Relaxed point defects in ZnMg4O5 (C2/m)

Each is one defect in a periodic cell, named by the atoms that it adds and removes. Nearby atoms may have rearranged, and its site needn't be the most stable one. Unless it was free, the lattice is the bulk crystal's, which may come from another functional.

One interstitial Zn atom (Mg32O40Zn9, charge +2), loosely relaxed in r2SCAN:
81
Lattice="-1.7159 0 -9.7367 4.3077 7.4575 -4.8684 4.3077 -7.4575 -4.8684" pbc="T T T"
Mg 5.993 0.002 -17.068
O 4.291 -3.011 -15.824
O 4.281 0.002 -15.827
O 4.287 3.014 -15.824
Mg 7.404 0.004 -14.664
Mg 2.663 -3.031 -14.584
Zn 5.102 -1.516 -14.59
Mg 2.605 0.001 -14.576
Zn 5.1 1.52 -14.59
Mg 2.656 3.032 -14.583
Zn 2.561 -5.936 -14.536
Zn 2.561 5.939 -14.536
O 3.462 -4.449 -13.359
O 3.407 -1.503 -13.359
O 3.405 1.504 -13.36
O 3.463 4.451 -13.36
O 5.985 0.002 -13.327
Mg 4.293 -2.947 -12.163
Mg 4.278 0.002 -12.151
Mg 6.851 1.497 -12.15
Mg 4.289 2.947 -12.165
Mg 1.716 -4.5 -12.138
Mg 1.735 -1.516 -12.124
Mg 6.852 -1.494 -12.149
Mg 1.736 1.519 -12.125
Mg 1.717 4.502 -12.142
O 2.576 -5.962 -10.978
O 5.126 -4.401 -10.992
O 2.564 -3.01 -10.955
O 5.167 -1.475 -10.959
O 2.56 0.001 -10.951
O 5.167 1.479 -10.959
O 2.563 3.014 -10.953
O 5.122 4.401 -10.996
O 2.576 5.965 -10.977
O 0.016 -1.501 -10.929
O 7.674 0.004 -10.929
O 0.018 1.507 -10.927
Mg 3.424 -4.47 -9.754
Mg 3.423 4.472 -9.751
Mg 0.867 -2.981 -9.731
Mg 6.002 -2.869 -9.723
Zn 3.434 -1.487 -9.735
Mg 0.893 0.001 -9.685
Mg 5.993 0.001 -9.72
Zn 3.432 1.49 -9.734
Mg 6 2.869 -9.722
Mg 0.869 2.984 -9.726
O 4.282 -6.01 -8.498
O 1.735 -4.474 -8.515
O 4.324 -3.031 -8.51
O 1.705 -1.508 -8.489
O 6.847 -1.48 -8.487
O -0.859 0.002 -8.504
O 4.315 0.001 -8.476
O 1.704 1.508 -8.49
O 6.847 1.485 -8.487
O 4.322 3.031 -8.508
O 1.735 4.477 -8.513
O 4.274 6.008 -8.492
Mg 2.607 -3.018 -7.391
Mg 2.603 3.018 -7.384
Mg 5.164 -4.484 -7.277
Mg -0.024 -1.515 -7.325
Mg 5.166 -1.502 -7.295
Mg 2.586 0.002 -7.326
Mg -0.024 1.519 -7.323
Mg 5.162 1.504 -7.293
Mg 5.161 4.487 -7.277
O 0.8 0.002 -6.232
O 3.413 -4.449 -6.085
O 3.482 -1.494 -6.108
O 3.476 1.497 -6.104
O 3.413 4.453 -6.083
Zn 1.96 -1.997 -5.036
Zn 1.941 1.976 -5.024
Zn 1.067 -0.014 -4.399
O 2.61 -3.059 -3.595
O 2.607 3.059 -3.599
O 2.696 0.002 -3.529
Mg 0.8 0.005 -2.071

One interstitial Zn atom (Mg32O40Zn9, charge +1, atomic moments summing to 0.8 μB), loosely relaxed in r2SCAN:
81
Lattice="-1.7159 0 -9.7367 4.3077 7.4575 -4.8684 4.3077 -7.4575 -4.8684" pbc="T T T"
Mg 5.993 0.001 -17.072
O 4.295 -3.02 -15.826
O 4.279 0.001 -15.827
O 4.289 3.021 -15.826
Mg 7.429 0.002 -14.675
Mg 2.656 -3.029 -14.591
Zn 5.101 -1.513 -14.594
Mg 2.565 -0.001 -14.559
Zn 5.099 1.515 -14.595
Mg 2.653 3.032 -14.587
Zn 2.556 -5.936 -14.549
Zn 2.557 5.939 -14.55
O 3.459 -4.446 -13.362
O 3.413 -1.507 -13.354
O 3.415 1.511 -13.355
O 3.462 4.451 -13.36
O 5.975 0.003 -13.339
Mg 4.293 -2.95 -12.161
Mg 6.854 1.491 -12.156
Mg 4.295 2.95 -12.163
Mg 1.712 -4.496 -12.142
Mg 1.737 -1.519 -12.114
Mg 6.847 -1.49 -12.149
Mg 4.277 0.002 -12.149
Mg 1.746 1.534 -12.103
Mg 1.716 4.497 -12.144
O 2.558 -5.955 -10.986
O 5.135 -4.387 -10.995
O 2.567 -3.013 -10.95
O 5.171 -1.476 -10.958
O 5.174 1.475 -10.96
O 5.134 4.378 -11.003
O 2.56 5.959 -10.985
O 0.016 -1.508 -10.917
O 2.586 0.001 -10.916
O 7.678 0.003 -10.929
O 0.017 1.515 -10.914
O 2.57 3.019 -10.946
Mg 3.432 -4.483 -9.751
Mg 0.868 -2.984 -9.728
Mg 6.006 -2.886 -9.726
Zn 3.44 -1.489 -9.719
Mg 0.891 0.001 -9.683
Mg 5.995 0 -9.722
Zn 3.442 1.491 -9.718
Mg 6.005 2.884 -9.726
Mg 0.87 2.987 -9.724
Mg 3.435 4.487 -9.745
O 4.245 -6.013 -8.475
O 1.734 -4.472 -8.517
O 4.328 -3.038 -8.517
O 1.707 -1.511 -8.496
O 6.842 -1.481 -8.489
O -0.885 0.002 -8.534
O 4.317 0.001 -8.47
O 1.709 1.512 -8.497
O 6.84 1.481 -8.489
O 4.325 3.034 -8.512
O 1.728 4.472 -8.514
O 4.213 6.01 -8.453
Mg 2.609 -3.016 -7.384
Mg 2.604 3.016 -7.378
Mg 5.165 -4.496 -7.287
Mg -0.028 -1.519 -7.33
Mg 5.17 -1.505 -7.297
Mg 2.561 -0.001 -7.29
Mg -0.034 1.531 -7.34
Mg 5.165 1.505 -7.293
Mg 5.162 4.501 -7.291
O 0.701 0.021 -6.316
O 3.415 -4.455 -6.087
O 3.524 -1.521 -6.135
O 3.509 1.517 -6.123
O 3.413 4.453 -6.083
Zn 1.962 -1.958 -5.037
Zn 1.946 1.939 -5.022
Zn 1.093 -0.029 -4.419
O 2.621 -3.08 -3.602
O 2.616 3.075 -3.604
O 2.738 0.025 -3.404
Mg 0.819 0.005 -2.098

O in place of one Mg atom (Mg31O41Zn8, charge +2), loosely relaxed in r2SCAN:
80
Lattice="-1.7159 0 -9.7367 4.3077 7.4575 -4.8684 4.3077 -7.4575 -4.8684" pbc="T T T"
Mg 6.04 0.036 -17.044
O 4.322 -0.006 -15.882
O 4.324 -3.008 -15.847
O 4.305 3.01 -15.838
Mg 2.687 -0.007 -14.663
Zn 5.237 -1.508 -14.645
Zn 5.209 1.513 -14.621
Mg 2.608 2.982 -14.62
O 3.616 -1.471 -13.511
O 3.464 -4.444 -13.384
O 6.077 -0.01 -13.38
O 3.411 1.462 -13.376
O 3.449 4.441 -13.368
O 1.68 -0.993 -12.261
Mg 1.733 -4.402 -12.171
Mg 4.25 -2.952 -12.157
Mg 6.886 -1.52 -12.172
Mg 4.345 -0.014 -12.211
Mg 6.89 1.501 -12.171
Mg 4.323 2.954 -12.189
Mg 1.731 4.484 -12.174
Mg 1.752 1.626 -12.141
O 2.627 -5.985 -10.969
O 5.17 -4.44 -11.002
O 5.167 -1.487 -10.976
O 2.523 0.018 -11.045
O 7.7 -0.01 -10.966
O 0.038 1.467 -10.983
O 5.146 1.465 -10.966
O 5.137 4.43 -10.994
O 2.631 -3.09 -10.878
O 2.588 2.997 -10.948
O 2.591 5.963 -10.946
O -0.153 -1.471 -10.84
Mg 0.898 -2.978 -9.773
Mg 6.015 -2.986 -9.751
Zn 3.425 -1.585 -9.762
Mg 6.033 2.949 -9.753
Mg 3.45 -4.498 -9.725
Mg 0.82 -0.014 -9.717
Mg 6.003 -0.007 -9.745
Zn 3.474 1.536 -9.681
Mg 0.854 2.994 -9.727
Mg 3.461 4.463 -9.729
O 4.351 -6.005 -8.505
O 1.74 -4.481 -8.492
O 4.346 -3.023 -8.486
O 1.703 -1.487 -8.512
O 6.899 -1.501 -8.532
O -0.853 0.001 -8.481
O 4.3 -0.007 -8.521
O 1.713 1.473 -8.531
O 6.864 1.478 -8.513
O 4.311 2.991 -8.509
O 1.752 4.457 -8.519
O 4.327 5.978 -8.5
Mg 5.168 -4.5 -7.298
Mg 2.592 -2.99 -7.315
Mg 0.009 -1.522 -7.315
Mg 5.161 -1.522 -7.313
Mg 2.589 -0.017 -7.303
Mg -0.016 1.519 -7.307
Mg 5.188 1.517 -7.311
Mg 2.59 2.975 -7.313
Mg 5.222 4.505 -7.314
O 3.437 -4.475 -6.113
O 3.467 -1.483 -6.074
O 0.885 -0.01 -6.066
O 3.455 1.463 -6.064
O 3.428 4.453 -6.097
Zn 1.668 1.596 -4.968
Zn 1.703 -1.611 -4.913
Mg -0.831 0 -4.863
Zn 4.281 -5.942 -4.85
Mg 4.284 -2.98 -4.842
Zn 4.251 5.947 -4.832
O 2.54 -3.051 -3.72
O 2.593 2.961 -3.656
O 2.774 -0.141 -3.391
Mg 0.786 -0.013 -2.361

O in place of one Mg atom (Mg31O41Zn8, charge -2), loosely relaxed in r2SCAN:
80
Lattice="-1.7159 0 -9.7367 4.3077 7.4575 -4.8684 4.3077 -7.4575 -4.8684" pbc="T T T"
Mg 6.043 0.03 -17.026
O 4.309 -3.02 -15.855
O 4.308 0.003 -15.873
O 4.3 2.987 -15.859
Zn 2.606 -5.991 -14.617
Mg 2.584 -2.965 -14.573
Zn 5.187 -1.49 -14.618
Mg 2.588 -0.035 -14.559
Zn 5.187 1.495 -14.615
O 3.55 -1.49 -13.464
O 3.475 -4.44 -13.381
O 6.077 0 -13.378
O 3.437 1.485 -13.384
O 3.457 4.433 -13.382
Mg 1.732 -4.383 -12.191
Mg 4.242 -2.931 -12.177
Mg 6.904 -1.509 -12.197
Mg 4.252 -0.039 -12.189
Mg 1.741 1.447 -12.186
Mg 6.912 1.475 -12.196
Mg 4.317 2.967 -12.206
Mg 1.729 4.469 -12.17
O 0.446 -1.82 -11.676
O 2.614 -5.978 -10.956
O 5.187 -4.461 -10.96
O 5.208 -1.5 -10.987
O 7.714 -0.012 -10.996
O 0.065 1.521 -10.974
O 5.218 1.473 -11.013
O 2.577 3.03 -10.98
O 5.15 4.433 -11.01
O 2.608 5.962 -10.986
O 2.688 -3.132 -10.871
O 2.645 0.128 -10.884
O -0.158 -1.177 -10.47
Mg 0.909 -2.925 -9.845
Zn 3.372 -1.504 -9.847
Mg 6.003 -0.008 -9.759
Mg 6.049 2.923 -9.831
Mg 3.463 4.475 -9.782
Mg 3.463 -4.505 -9.705
Mg 5.997 -3 -9.744
Mg 0.985 0.127 -9.671
Zn 3.484 1.508 -9.742
Mg 0.872 3.015 -9.739
O 4.305 2.96 -8.557
O 4.286 -5.987 -8.505
O 1.734 -4.459 -8.515
O 4.34 -3.023 -8.495
O 1.74 -1.474 -8.491
O 6.849 -1.495 -8.501
O 4.345 -0.021 -8.49
O 1.701 1.527 -8.456
O 6.866 1.452 -8.527
O 1.769 4.436 -8.513
O 4.279 5.943 -8.532
O -0.855 0.059 -8.427
Mg 5.168 4.375 -7.446
Mg 5.184 -4.506 -7.31
Mg 2.592 -2.975 -7.313
Mg 0.02 -1.501 -7.328
Mg 5.162 -1.52 -7.308
Mg 2.61 -0.008 -7.276
Mg -0.01 1.525 -7.281
Mg 5.189 1.469 -7.313
Mg 2.581 2.968 -7.308
O 3.463 -4.489 -6.147
O 3.489 -1.496 -6.107
O 0.846 -0.014 -6.133
O 3.507 1.502 -6.143
O 3.452 4.44 -6.128
Mg -0.825 -0.018 -4.878
Zn 1.726 1.51 -4.907
Mg 4.321 2.976 -4.884
Zn 4.152 5.935 -4.798
Zn 1.829 -1.508 -4.748
O 2.556 -3.183 -3.838
O 2.56 0.15 -3.76
O 2.615 3.043 -3.656
Mg 0.974 -0.06 -2.443

O in place of one Mg atom (Mg31O41Zn8, charge -4), loosely relaxed in r2SCAN:
80
Lattice="-1.7159 0 -9.7367 4.3077 7.4575 -4.8684 4.3077 -7.4575 -4.8684" pbc="T T T"
Mg 6.042 0.028 -17.024
O 4.425 0.028 -15.883
O 4.319 -3.02 -15.773
O 4.303 3.032 -15.769
Zn 2.597 -5.928 -14.559
Zn 5.036 -1.423 -14.564
Mg 7.754 -0.005 -14.566
Mg 2.592 -2.953 -14.516
Zn 5.083 1.444 -14.54
Mg 2.579 2.901 -14.539
Zn 2.595 5.944 -14.537
O 3.511 -4.443 -13.323
O 6.057 -0.011 -13.34
O 3.501 1.582 -13.255
O 3.349 4.403 -13.327
O 3.519 -1.59 -13.216
Mg 1.739 -1.456 -12.236
Mg 4.295 0.027 -12.203
Mg 1.765 1.448 -12.195
Mg 6.905 1.546 -12.16
Mg 1.769 -4.474 -12.114
Mg 4.357 -3 -12.121
Mg 6.885 -1.497 -12.136
Mg 4.35 3.007 -12.137
Mg 1.7 4.47 -12.122
O 5.185 -4.478 -10.982
O -0.021 -1.495 -10.975
O 2.553 -0.002 -10.996
O 5.26 1.538 -11.045
O 2.646 -5.964 -10.926
O 2.585 -3.029 -10.935
O 5.23 -1.485 -10.941
O 7.729 -0.008 -10.942
O 0.035 1.482 -10.896
O 2.572 2.999 -10.887
O 5.118 4.447 -10.918
O 2.605 5.964 -10.932
Zn 3.442 -1.503 -9.91
Mg 3.486 -4.538 -9.694
Mg 0.827 -3.003 -9.713
Mg 6.031 -3.03 -9.667
Mg 0.851 -0.041 -9.682
Mg 6.066 0.054 -9.721
Zn 3.44 1.538 -9.722
Mg 0.877 2.982 -9.682
Mg 6.018 2.99 -9.68
Mg 3.451 4.511 -9.687
O 1.267 -1.566 -8.558
O 4.638 0.628 -8.639
O 4.264 -6.071 -8.453
O 1.757 -4.441 -8.508
O 4.503 -3.403 -8.535
O 6.854 -1.493 -8.457
O -0.904 0.036 -8.453
O 1.685 1.481 -8.478
O 7.02 1.579 -8.451
O 1.753 4.455 -8.473
O 4.261 5.991 -8.471
O 4.323 3.203 -8.447
O 3.545 -1.304 -8.132
Mg 2.658 -2.832 -7.374
Mg 0.032 1.488 -7.267
Mg 2.614 2.994 -7.292
Mg 5.167 4.528 -7.263
Mg 5.198 -4.57 -7.24
Mg -0.053 -1.518 -7.238
Mg 5.136 -1.462 -7.175
Mg 2.679 0.025 -7.16
Mg 5.208 1.58 -7.163
O 0.831 0.007 -6.077
O 3.43 1.614 -6.128
O 3.456 -4.474 -6.045
O 3.42 4.482 -6.036
O 3.408 -1.611 -5.827
Zn 1.791 -1.449 -4.802
Zn 1.835 1.426 -4.825
O 2.658 2.943 -3.572
O 2.608 -3.031 -3.527
O 2.462 0.019 -3.478
Mg 0.821 -0.013 -2.375

O in place of one Mg atom (Mg31O41Zn8, charge +1, atomic moments summing to 0.9 μB), loosely relaxed in r2SCAN:
80
Lattice="-1.7159 0 -9.7367 4.3077 7.4575 -4.8684 4.3077 -7.4575 -4.8684" pbc="T T T"
Mg 6.04 0.031 -17.042
O 4.318 -3.022 -15.857
O 4.313 0.008 -15.889
O 4.308 3.012 -15.834
Mg 2.569 -2.965 -14.564
Zn 5.241 -1.514 -14.649
Mg 2.678 -0.022 -14.639
Zn 5.208 1.512 -14.627
Mg 2.611 2.992 -14.622
O 3.612 -1.482 -13.508
O 3.466 -4.446 -13.382
O 6.095 0.002 -13.376
O 3.42 1.473 -13.376
O 3.447 4.434 -13.358
Mg 1.733 -4.395 -12.173
Mg 4.246 -2.94 -12.168
Mg 6.896 -1.521 -12.172
O 1.735 -0.978 -12.172
Mg 4.361 -0.023 -12.248
Mg 6.895 1.494 -12.172
Mg 1.729 1.64 -12.175
Mg 4.322 2.959 -12.191
Mg 1.728 4.497 -12.174
O 2.418 -0.091 -11.199
O 2.628 -5.984 -10.963
O 5.163 -4.444 -10.999
O 5.161 -1.48 -10.98
O 7.699 0.005 -10.973
O 0.039 1.475 -10.972
O 5.124 1.456 -10.972
O 5.14 4.429 -10.991
O 2.615 5.958 -10.964
O 2.631 -3.082 -10.875
O 2.586 2.98 -10.947
O -0.149 -1.479 -10.836
Mg 0.889 -2.963 -9.778
Mg 6.018 -2.983 -9.751
Mg 6.038 2.952 -9.755
Mg 3.446 -4.502 -9.726
Zn 3.441 -1.604 -9.736
Mg 0.785 -0.021 -9.709
Mg 6.005 -0.006 -9.749
Mg 0.853 2.993 -9.728
Mg 3.464 4.471 -9.727
Zn 3.499 1.582 -9.647
O 4.358 -6.003 -8.509
O 1.744 -4.479 -8.493
O 4.34 -3.026 -8.488
O 1.704 -1.483 -8.515
O 6.868 -1.496 -8.515
O -0.849 0.01 -8.459
O 4.283 -0.01 -8.544
O 1.719 1.466 -8.54
O 6.858 1.476 -8.514
O 4.326 3.011 -8.485
O 1.762 4.444 -8.515
O 4.323 5.977 -8.497
Mg 5.163 -4.499 -7.292
Mg 2.586 -2.995 -7.306
Mg 0.002 -1.52 -7.307
Mg 5.172 -1.518 -7.306
Mg 2.59 -0.015 -7.304
Mg -0.016 1.517 -7.311
Mg 5.192 1.518 -7.298
Mg 2.591 2.989 -7.306
Mg 5.239 4.519 -7.308
O 3.434 -4.476 -6.118
O 3.471 -1.485 -6.091
O 0.895 -0.012 -6.064
O 3.456 1.465 -6.067
O 3.415 4.443 -6.094
Zn 1.67 1.587 -4.967
Zn 4.277 -5.944 -4.852
Zn 1.724 -1.614 -4.882
Mg -0.828 -0.011 -4.863
Zn 4.244 5.943 -4.831
O 2.542 -3.081 -3.731
O 2.59 2.977 -3.667
O 2.773 -0.107 -3.391
Mg 0.815 -0.024 -2.362

O in place of one Mg atom (Mg31O41Zn8, charge -1, atomic moments summing to 0.9 μB), loosely relaxed in r2SCAN:
80
Lattice="-1.7159 0 -9.7367 4.3077 7.4575 -4.8684 4.3077 -7.4575 -4.8684" pbc="T T T"
Mg 6.036 0.014 -17.037
O 4.307 -3.029 -15.852
O 4.307 0.017 -15.869
O 4.31 3.045 -15.858
Zn 2.599 -5.969 -14.608
Mg 2.592 -2.954 -14.56
Zn 5.184 -1.5 -14.61
Mg 2.603 -0.04 -14.568
Zn 5.186 1.469 -14.61
Mg 2.607 2.99 -14.616
O 3.545 -1.487 -13.457
O 3.469 -4.449 -13.376
O 6.078 0.002 -13.369
O 3.435 1.485 -13.384
O 3.468 4.442 -13.375
Mg 1.738 -4.41 -12.175
Mg 4.234 -2.927 -12.168
Mg 6.887 -1.516 -12.195
Mg 4.252 -0.043 -12.177
Mg 1.743 1.446 -12.169
Mg 6.894 1.482 -12.184
Mg 4.304 2.948 -12.175
Mg 1.726 4.472 -12.17
O 0.518 -1.492 -11.913
O 2.612 -5.984 -10.974
O 5.182 -4.462 -10.963
O 5.204 -1.499 -10.977
O 7.762 -0.026 -11.001
O 0.041 1.456 -10.982
O 5.222 1.472 -10.993
O 2.57 3.025 -10.977
O 5.151 4.431 -10.99
O 2.604 5.964 -10.987
O 2.641 -3.12 -10.864
O 2.639 0.12 -10.878
O 0.015 -1.474 -10.562
Zn 3.369 -1.502 -9.836
Mg 6.032 2.923 -9.8
Mg 3.448 4.471 -9.766
Mg 3.453 7.444 -9.763
Mg 3.47 -4.5 -9.715
Mg 0.96 -3.047 -9.697
Mg 6.005 -2.988 -9.744
Mg 6.001 -0.011 -9.748
Mg 0.964 0.065 -9.684
Zn 3.472 1.5 -9.725
Mg 0.87 2.999 -9.734
O 4.272 -5.966 -8.517
O 1.739 -4.478 -8.484
O 4.338 -3.02 -8.494
O 1.74 -1.494 -8.458
O 6.854 -1.496 -8.504
O -0.837 0.004 -8.484
O 4.344 -0.013 -8.48
O 1.693 1.508 -8.468
O 6.876 1.459 -8.522
O 4.309 2.976 -8.539
O 1.76 4.432 -8.512
O 4.266 5.959 -8.538
Mg 5.177 4.434 -7.419
Mg 5.181 -4.49 -7.305
Mg 2.612 -2.977 -7.288
Mg 0.018 -1.512 -7.31
Mg 5.162 -1.513 -7.307
Mg 2.614 -0.008 -7.285
Mg -0.006 1.51 -7.299
Mg 5.189 1.49 -7.312
Mg 2.584 2.974 -7.316
O 3.457 -4.482 -6.12
O 3.486 -1.495 -6.093
O 0.845 -0.008 -6.123
O 3.501 1.504 -6.126
O 3.461 4.456 -6.122
Zn 1.733 1.541 -4.935
Zn 1.783 -1.517 -4.824
Zn 4.193 5.959 -4.811
O 2.548 -3.157 -3.796
O 2.54 0.157 -3.775
O 2.607 3.025 -3.655
Mg 0.858 0.047 -2.533

O in place of one Zn atom (Mg32O41Zn7, charge +2), loosely relaxed in r2SCAN:
80
Lattice="-1.7159 0 -9.7367 4.3077 7.4575 -4.8684 4.3077 -7.4575 -4.8684" pbc="T T T"
Mg 6.042 0.003 -17.049
O 4.305 -0.011 -15.856
O 4.293 -3.017 -15.844
O 4.292 3.005 -15.844
Mg 2.609 -3.053 -14.583
Zn 5.159 -1.507 -14.616
Mg 2.599 -0.022 -14.609
Mg 7.754 0 -14.606
Zn 5.173 1.498 -14.636
Zn 2.643 5.834 -14.528
O 3.455 -1.475 -13.379
O 3.455 1.482 -13.387
O 3.473 4.426 -13.36
O 3.494 -4.384 -13.314
O 6.099 -0.003 -13.315
Mg 6.841 -1.615 -12.269
Mg 1.763 -4.502 -12.22
Mg 4.302 -2.968 -12.165
Mg 1.744 -1.514 -12.18
Mg 4.337 -0.002 -12.177
Mg 1.785 1.508 -12.206
Mg 6.852 1.592 -12.247
Mg 4.316 2.952 -12.166
Mg 1.714 4.465 -12.149
O 2.603 -5.966 -10.969
O 5.164 -4.446 -10.952
O 2.572 -2.978 -10.953
O -0.017 -1.472 -10.965
O 5.247 -1.47 -10.97
O 2.581 -0.007 -10.978
O 0.08 1.459 -11.033
O 5.236 1.471 -10.963
O 2.58 2.987 -10.974
O 5.163 4.44 -10.96
O 2.603 5.958 -10.968
O 7.864 0.226 -10.797
Mg 3.454 -4.461 -9.753
Mg 0.869 -2.989 -9.753
Mg 6.031 -2.988 -9.733
Zn 3.428 -1.497 -9.742
Mg 0.841 0.011 -9.744
Mg 5.922 -0.005 -9.667
Zn 3.412 1.502 -9.738
Mg 0.799 2.957 -9.722
Mg 6.043 2.975 -9.734
Mg 3.441 4.444 -9.748
O 4.29 -5.98 -8.48
O 1.729 -4.43 -8.525
O 4.309 -2.99 -8.512
O 1.675 -1.48 -8.51
O 6.893 -1.477 -8.537
O -0.851 -0.052 -8.503
O 4.294 -0.013 -8.478
O 1.687 1.479 -8.511
O 6.804 1.46 -8.481
O 4.308 2.991 -8.507
O 1.739 4.427 -8.533
O 4.286 5.989 -8.469
Mg -0.039 1.535 -7.352
Mg 5.173 -4.503 -7.294
Mg 2.567 -2.926 -7.338
Mg 0.016 -1.543 -7.258
Mg 5.157 -1.524 -7.291
Mg 2.551 0.005 -7.301
Mg 5.111 1.511 -7.268
Mg 2.561 2.944 -7.305
Mg 5.171 4.482 -7.311
O 3.405 -4.432 -6.149
O 3.451 -1.505 -6.099
O 0.824 -0.004 -6.116
O 3.455 1.488 -6.092
O 3.432 4.494 -6.104
O 4.077 -6.305 -5.144
Zn 1.74 -1.51 -4.878
Zn 1.719 1.503 -4.888
Mg 4.304 2.969 -4.869
O 2.629 -0.01 -3.65
O 2.594 -3.011 -3.641
O 2.602 3 -3.647
Mg 0.968 0.004 -2.51

O in place of one Zn atom (Mg32O41Zn7, charge -2), loosely relaxed in r2SCAN:
80
Lattice="-1.7159 0 -9.7367 4.3077 7.4575 -4.8684 4.3077 -7.4575 -4.8684" pbc="T T T"
Mg 6.057 0.072 -17.138
O 4.304 -3.003 -15.832
O 4.279 -0.005 -15.816
O 4.286 3.04 -15.788
Mg 2.597 -3.067 -14.599
Zn 5.173 -1.488 -14.626
Mg 2.601 -0.008 -14.593
Zn 5.2 1.5 -14.603
Mg 2.595 3.018 -14.591
Zn 2.625 6.068 -14.565
O 3.447 -1.474 -13.356
O 6.054 0.005 -13.363
O 3.439 1.498 -13.369
O 3.468 4.445 -13.363
O 3.507 -4.371 -13.307
Mg 1.753 -4.513 -12.215
Mg 4.309 -2.966 -12.161
Mg 6.853 -1.596 -12.248
Mg 1.763 -1.513 -12.164
Mg 4.338 0.015 -12.167
Mg 1.773 1.528 -12.175
Mg 4.34 2.971 -12.169
Mg 1.731 4.502 -12.162
Mg 6.985 1.514 -12.048
O 7.947 -0.281 -11.393
O 0.15 1.491 -11.053
O 2.625 -5.963 -10.96
O 5.173 -4.433 -10.956
O 0.079 -1.492 -10.976
O 5.223 -1.463 -10.963
O 2.603 -0.005 -10.972
O 5.159 1.499 -10.964
O 2.592 3.023 -10.97
O 5.153 4.451 -10.973
O 2.602 5.966 -10.952
O 2.583 -3.003 -10.948
O 7.641 0.626 -10.233
Mg 3.462 4.451 -9.752
Mg 3.462 -4.469 -9.728
Mg 0.867 -2.975 -9.736
Mg 6.049 -2.965 -9.724
Zn 3.428 -1.489 -9.733
Mg 0.789 0.046 -9.738
Zn 3.423 1.522 -9.734
Mg 0.783 2.943 -9.74
Mg 6.137 2.925 -9.726
Mg 5.922 0.048 -9.606
O 4.319 5.93 -8.568
O 4.316 -5.946 -8.517
O 1.745 -4.45 -8.518
O 4.338 -2.98 -8.53
O 1.715 -1.495 -8.495
O 6.853 -1.487 -8.484
O 4.276 -0.001 -8.455
O 1.697 1.493 -8.498
O 4.288 3.015 -8.496
O 1.739 4.433 -8.522
O -0.764 -0.103 -8.404
O 6.716 1.554 -8.326
Mg -0.051 1.507 -7.37
Mg 2.589 -2.947 -7.318
Mg 0.01 -1.514 -7.274
Mg 5.161 -1.511 -7.274
Mg 2.563 0.006 -7.294
Mg 2.571 2.964 -7.3
Mg 5.173 4.501 -7.299
Mg 5.15 -4.518 -7.229
Mg 5.131 1.539 -7.238
O 3.4 -4.298 -6.179
O 3.472 -1.455 -6.096
O 0.864 0.013 -6.089
O 3.461 1.502 -6.085
O 3.431 4.437 -6.096
Zn 1.746 -1.525 -4.882
Mg -0.851 0.003 -4.861
Zn 1.725 1.52 -4.879
O 2.612 -2.998 -3.628
O 2.659 -0.005 -3.646
O 2.615 3.028 -3.648
Mg 1.023 0.045 -2.49

O in place of one Zn atom (Mg32O41Zn7, charge -4), loosely relaxed in r2SCAN:
80
Lattice="-1.7159 0 -9.7367 4.3077 7.4575 -4.8684 4.3077 -7.4575 -4.8684" pbc="T T T"
Mg 5.998 0.055 -16.982
O 4.332 -3.001 -15.837
O 4.247 -0.057 -15.728
O 4.233 3.09 -15.715
Mg 2.623 -3.08 -14.608
Zn 5.186 -1.515 -14.609
Mg 2.59 -0.016 -14.583
Zn 5.189 1.511 -14.587
Mg 2.576 3.1 -14.569
O 6.05 -0.032 -13.378
O 3.421 1.477 -13.382
O 3.517 -4.389 -13.302
O 3.442 -1.506 -13.346
O 3.494 4.393 -13.293
Mg 4.303 -2.993 -12.151
Mg 6.842 -1.674 -12.24
Mg 1.775 -1.547 -12.182
Mg 4.337 -0.001 -12.179
Mg 1.784 1.523 -12.177
Mg 4.36 2.944 -12.181
Mg 1.759 4.535 -12.212
Mg 1.749 -4.502 -12.136
Mg 7.094 1.35 -11.999
O 5.15 -4.46 -10.964
O 0.187 -1.49 -11.021
O 5.199 -1.491 -10.98
O 2.605 -0.032 -10.98
O 0.157 1.465 -11.045
O 5.016 1.471 -10.998
O 2.558 3.018 -10.969
O 5.175 4.416 -11.045
O 2.595 5.968 -10.971
O 2.657 -5.983 -10.891
O 2.596 -3.03 -10.941
O 7.335 1.13 -10.13
Mg 0.863 -0.002 -9.762
Mg 0.793 2.93 -9.751
Mg 3.513 4.388 -9.795
Mg 3.467 -4.488 -9.704
Mg 0.79 -2.94 -9.724
Mg 6.098 -2.933 -9.742
Zn 3.44 -1.504 -9.745
Zn 3.437 1.523 -9.74
Mg 6.353 2.739 -9.694
Mg 5.887 0.065 -9.596
O 4.402 5.821 -8.763
O 4.358 -2.968 -8.576
O 4.364 -5.962 -8.531
O 1.756 -4.466 -8.54
O 1.713 -1.495 -8.506
O 6.814 -1.433 -8.458
O 1.698 1.473 -8.509
O 4.274 2.972 -8.493
O 1.724 4.405 -8.548
O -0.732 -0.044 -8.359
O 4.252 -0.009 -8.439
O 6.701 1.544 -7.972
Mg 2.571 -2.964 -7.362
Mg -0.018 -1.546 -7.309
Mg 5.149 -1.512 -7.27
Mg 2.549 -0.012 -7.291
Mg -0.044 1.515 -7.336
Mg 2.553 2.93 -7.318
Mg 5.177 -4.513 -7.249
Mg 5.062 1.572 -7.163
Mg 5.107 4.568 -7.243
O 3.75 6.951 -6.717
O 3.5 -4.177 -6.269
O 3.345 4.306 -6.161
O 3.462 -1.438 -6.099
O 0.862 0.01 -6.126
O 3.424 1.468 -6.071
Zn 1.771 -1.632 -4.937
Zn 1.728 1.5 -4.89
Zn 4.167 7.136 -4.944
Mg -0.811 -0.049 -4.842
O 2.689 -0.008 -3.66
O 2.657 -3.051 -3.643
O 2.606 3.036 -3.639
Mg 1.075 -0.012 -2.534
